Computed properties of CdOsBr6 (R-3)

This crystal was modelled from CdOsF6 (R-3; itself a constructed crystal) by replacing F by Br.

The geometry is from r2SCAN (VASP, 520 eV cutoff) under symmetry constraints. Values from PBEsol (Quantum ESPRESSO) and the machine-learned potential SevenNet-0 follow a separate relaxation.

Computing times, on virtual CPUs of a shared Intel Xeon server
Method | k-points | One run
r2SCAN (VASP) | 7×7×7 | not given
r2SCAN (GPAW) | 7×7×7 | 5.5 min on 8 CPUs
PBEsol (Quantum ESPRESSO) | 7×7×7 | not given
v2-sregTM (VASP) | 7×7×7 | not given
SevenNet-0 | n/a | under 1 s on 1 CPU
One run is the wall time to compute the 8-atom cell from scratch, at fixed geometry with those k-points, plus any analysis of its bands, orbitals and charges, which differs between methods.

The formation energy's elemental references include the Br2 molecule. The density of states is a broadened average over interpolated bands, and can be 20% or more from the value at the Fermi level itself.

data_CdOsBr6
_symmetry_space_group_name_H-M 'R-3'
_symmetry_Int_Tables_number 148
_cell_length_a 6.523
_cell_length_b 6.523
_cell_length_c 17.617
_cell_angle_alpha 90
_cell_angle_beta 90
_cell_angle_gamma 120
loop_
_atom_site_label
_atom_site_fract_x
_atom_site_fract_y
_atom_site_fract_z
Br1 0.0309 0.3414 0.2462
Cd1 0 0 0
Os1 0 0 0.5

At 0 K, SevenNet-0 finds no imaginary vibration in a supercell of 64 atoms.

Property | Method and value
Formation energy (eV/atom) | r2SCAN gives −0.565, PBEsol gives −0.490, SevenNet-0 gives −0.465
Volume per atom (Å³) | r2SCAN gives 27.05, PBEsol gives 25.89, SevenNet-0 gives 30.10
Bulk modulus (GPa) | SevenNet-0 gives 15
Density of states at E_F (states/eV per atom) | r2SCAN gives 0.93, PBEsol gives 0.82

It has no band gap in r2SCAN, and the states at the Fermi level are mainly Os d and Br p. The hybrid HSE06 in the program VASP has no result, as it failed a test of convergence.